Relaxed structures: Hf(0001) on Hf-ended SrHfO3(010) (orthorhombic perovskite structure)

The metal film is strained to fit the substrate, and the learned potential PET-MAD placed it. DFT then relaxed the substrate's upper half and the film's two nearest planes, with the rest of the film rigid.

The interface (76 Hf, 48 O and 16 Sr atoms), relaxed in r2SCAN+rVV10:
140
Lattice="11.5074 0 0 0 11.5621 0 0 0 27.4288" pbc="T T F"
O 3.259 0.15 5.5
O 9.013 0.15 5.5
O 5.371 3.041 5.5
O 11.125 3.041 5.5
O 3.259 5.931 5.5
O 9.013 5.931 5.5
O 5.371 8.822 5.5
O 11.125 8.822 5.5
Sr 2.976 2.668 5.642
Sr 8.73 2.668 5.642
Sr 5.654 5.559 5.641
Sr 11.408 5.559 5.641
Sr 2.976 8.449 5.642
Sr 8.73 8.449 5.642
Sr 5.654 11.34 5.641
Sr 11.408 11.34 5.641
O 1.212 1.206 7.228
O 6.965 1.206 7.228
O 1.665 4.096 7.228
O 7.419 4.096 7.228
O 1.212 6.987 7.228
O 6.965 6.987 7.228
O 1.665 9.878 7.228
O 7.419 9.878 7.228
Hf 0.007 2.865 7.483
Hf 5.761 2.865 7.483
Hf 2.87 5.756 7.483
Hf 8.624 5.756 7.483
Hf 0.007 8.646 7.483
Hf 5.761 8.646 7.483
Hf 2.87 11.537 7.483
Hf 8.624 11.537 7.483
O 4.128 1.633 7.822
O 9.881 1.633 7.822
O 4.503 4.524 7.822
O 10.257 4.524 7.822
O 4.128 7.414 7.822
O 9.881 7.414 7.822
O 4.503 10.305 7.822
O 10.257 10.305 7.822
Sr 5.73 0.128 9.515
Sr 11.504 0.24 9.48
O 0.487 2.834 9.543
Sr 8.583 3.088 9.537
Sr 2.958 8.88 9.517
O 6.108 2.912 9.604
Sr 2.912 3.057 9.614
O 2.491 5.632 9.607
O 8.16 5.803 9.595
Sr 5.716 5.927 9.642
Sr 11.46 5.878 9.565
O 0.553 8.47 9.631
O 6.187 8.575 9.559
Sr 8.632 8.732 9.581
O 8.145 11.444 9.55
O 2.409 11.489 9.56
O 9.942 1.554 11.022
O 10.027 4.41 10.966
O 10.321 10.278 11.008
O 4.27 1.508 11.089
O 4.122 7.378 11.065
O 4.481 10.272 11.108
O 10.057 7.321 11.229
Hf 2.963 0.065 11.516
Hf 11.35 2.984 11.482
Hf 5.675 8.713 11.548
Hf 8.762 11.548 11.469
Hf 5.725 2.795 11.611
Hf 2.847 5.91 11.623
Hf 11.474 8.803 11.558
O 4.216 4.322 11.712
Hf 8.691 5.805 11.655
O 1.149 4.614 11.837
O 7.648 9.666 11.803
O 1.422 1.53 11.879
O 7.355 4.049 11.905
O 6.793 6.891 11.914
O 7.056 1.132 12.006
O 1.733 9.947 11.965
O 1.446 7.15 12.786
Hf 8.022 9.279 13.817
Hf 0.787 4.98 13.882
Hf 1.268 1.596 13.979
Hf 7.256 3.915 14.001
Hf 4.171 4.365 14.04
Hf 6.345 6.726 13.954
Hf 7.205 0.751 14.09
Hf 1.953 10.176 14.05
Hf 3.024 7.169 14.412
Hf 10.48 11.01 14.437
Hf 9.992 2.689 14.474
Hf 11.367 7.94 14.511
Hf 4.208 1.212 14.576
Hf 5.121 9.642 14.562
Hf 9.271 5.853 14.722
Hf 2.196 3.515 16.419
Hf 8.747 10.602 16.742
Hf 2.636 0.429 16.8
Hf 11.189 1.277 16.812
Hf 8.125 2.112 16.754
Hf 5.165 2.933 16.79
Hf 10.639 4.34 16.803
Hf 7.355 5.147 16.849
Hf 4.392 5.937 16.76
Hf 1.217 6.559 16.753
Hf 6.595 8.193 16.778
Hf 3.403 8.993 16.804
Hf 0.438 9.765 16.813
Hf 5.818 11.398 16.801
Hf 9.635 7.642 16.883
Hf 7.569 0.352 19.335
Hf 4.5 1.123 19.335
Hf 1.432 1.894 19.335
Hf 9.87 2.664 19.335
Hf 6.802 3.435 19.335
Hf 3.733 4.206 19.335
Hf 0.664 4.977 19.335
Hf 9.103 5.748 19.335
Hf 6.035 6.519 19.335
Hf 2.966 7.289 19.335
Hf 11.405 8.06 19.335
Hf 8.336 8.831 19.335
Hf 5.267 9.602 19.335
Hf 2.199 10.373 19.335
Hf 10.638 11.143 19.335
Hf 2.71 0.609 21.849
Hf 11.149 1.38 21.849
Hf 8.08 2.151 21.849
Hf 5.012 2.922 21.849
Hf 1.943 3.692 21.849
Hf 10.382 4.463 21.849
Hf 7.313 5.234 21.849
Hf 4.245 6.005 21.849
Hf 1.176 6.776 21.849
Hf 9.615 7.546 21.849
Hf 6.546 8.317 21.849
Hf 3.477 9.088 21.849
Hf 0.409 9.859 21.849
Hf 8.848 10.63 21.849
Hf 5.779 11.4 21.849

The substrate's slab alone (16 Hf, 48 O and 16 Sr atoms), relaxed in r2SCAN+rVV10:
80
Lattice="11.5074 0 0 0 11.5621 0 0 0 27.4288" pbc="T T F"
O 3.259 0.15 5.5
O 9.013 0.15 5.5
O 5.371 3.041 5.5
O 11.125 3.041 5.5
O 3.259 5.931 5.5
O 9.013 5.931 5.5
O 5.371 8.822 5.5
O 11.125 8.822 5.5
Sr 2.976 2.668 5.642
Sr 8.73 2.668 5.642
Sr 5.654 5.559 5.641
Sr 11.408 5.559 5.641
Sr 2.976 8.449 5.642
Sr 8.73 8.449 5.642
Sr 5.654 11.34 5.641
Sr 11.408 11.34 5.641
O 1.212 1.206 7.228
O 6.965 1.206 7.228
O 1.665 4.096 7.228
O 7.419 4.096 7.228
O 1.212 6.987 7.228
O 6.965 6.987 7.228
O 1.665 9.878 7.228
O 7.419 9.878 7.228
Hf 0.007 2.865 7.483
Hf 5.761 2.865 7.483
Hf 2.87 5.756 7.483
Hf 8.624 5.756 7.483
Hf 0.007 8.646 7.483
Hf 5.761 8.646 7.483
Hf 2.87 11.537 7.483
Hf 8.624 11.537 7.483
O 4.128 1.633 7.822
O 9.881 1.633 7.822
O 4.503 4.524 7.822
O 10.257 4.524 7.822
O 4.128 7.414 7.822
O 9.881 7.414 7.822
O 4.503 10.305 7.822
O 10.257 10.305 7.822
O 0.384 2.862 9.561
O 6.138 2.862 9.561
O 2.49 5.752 9.561
O 8.244 5.752 9.561
O 0.384 8.643 9.561
O 6.138 8.643 9.561
O 2.49 11.533 9.561
O 8.244 11.533 9.561
Sr 5.694 0.102 9.686
Sr 11.448 0.102 9.686
Sr 2.933 2.993 9.686
Sr 8.687 2.993 9.686
Sr 5.694 5.883 9.686
Sr 11.448 5.883 9.686
Sr 2.933 8.774 9.686
Sr 8.687 8.774 9.686
O 4.266 1.512 11.302
O 10.02 1.512 11.302
O 4.357 4.402 11.305
O 10.111 4.402 11.305
O 4.266 7.293 11.302
O 10.02 7.293 11.302
O 4.357 10.183 11.305
O 10.111 10.183 11.305
Hf 2.814 0.033 11.493
Hf 8.568 0.033 11.493
Hf 0.057 2.924 11.493
Hf 5.811 2.924 11.493
Hf 2.814 5.814 11.493
Hf 8.568 5.814 11.493
Hf 0.057 8.705 11.493
Hf 5.811 8.705 11.493
O 1.364 1.398 11.788
O 7.117 1.398 11.788
O 1.505 4.29 11.787
O 7.259 4.29 11.787
O 1.364 7.179 11.788
O 7.117 7.179 11.788
O 1.505 10.071 11.787
O 7.259 10.071 11.787

The strained film alone (60 Hf atoms), relaxed in r2SCAN+rVV10:
60
Lattice="11.5074 0 0 0 11.5621 0 0 0 27.4288" pbc="T T F"
Hf 10.726 0.047 14.071
Hf 7.657 0.818 14.071
Hf 4.589 1.588 14.071
Hf 1.52 2.359 14.071
Hf 9.959 3.13 14.071
Hf 6.89 3.901 14.071
Hf 3.821 4.672 14.071
Hf 0.753 5.442 14.071
Hf 9.191 6.213 14.071
Hf 6.123 6.984 14.071
Hf 3.054 7.755 14.071
Hf 11.493 8.526 14.071
Hf 8.424 9.296 14.071
Hf 5.356 10.067 14.071
Hf 2.287 10.838 14.071
Hf 5.902 0.25 16.421
Hf 2.833 1.021 16.421
Hf 11.272 1.792 16.421
Hf 8.203 2.563 16.421
Hf 5.134 3.334 16.421
Hf 2.066 4.105 16.421
Hf 10.505 4.875 16.421
Hf 7.436 5.646 16.421
Hf 4.367 6.417 16.421
Hf 1.299 7.188 16.421
Hf 9.737 7.958 16.421
Hf 6.669 8.729 16.421
Hf 3.6 9.5 16.421
Hf 0.531 10.271 16.421
Hf 8.97 11.042 16.421
Hf 10.702 0.07 19.041
Hf 7.633 0.84 19.041
Hf 4.564 1.611 19.041
Hf 1.496 2.382 19.041
Hf 9.935 3.153 19.041
Hf 6.866 3.924 19.041
Hf 3.797 4.694 19.041
Hf 0.729 5.465 19.041
Hf 9.167 6.236 19.041
Hf 6.099 7.007 19.041
Hf 3.03 7.778 19.041
Hf 11.469 8.548 19.041
Hf 8.4 9.319 19.041
Hf 5.332 10.09 19.041
Hf 2.263 10.861 19.041
Hf 5.843 0.327 21.555
Hf 2.774 1.097 21.555
Hf 11.213 1.868 21.555
Hf 8.145 2.639 21.555
Hf 5.076 3.41 21.555
Hf 2.007 4.181 21.555
Hf 10.446 4.951 21.555
Hf 7.377 5.722 21.555
Hf 4.309 6.493 21.555
Hf 1.24 7.264 21.555
Hf 9.679 8.035 21.555
Hf 6.61 8.805 21.555
Hf 3.542 9.576 21.555
Hf 0.473 10.347 21.555
Hf 8.912 11.118 21.555
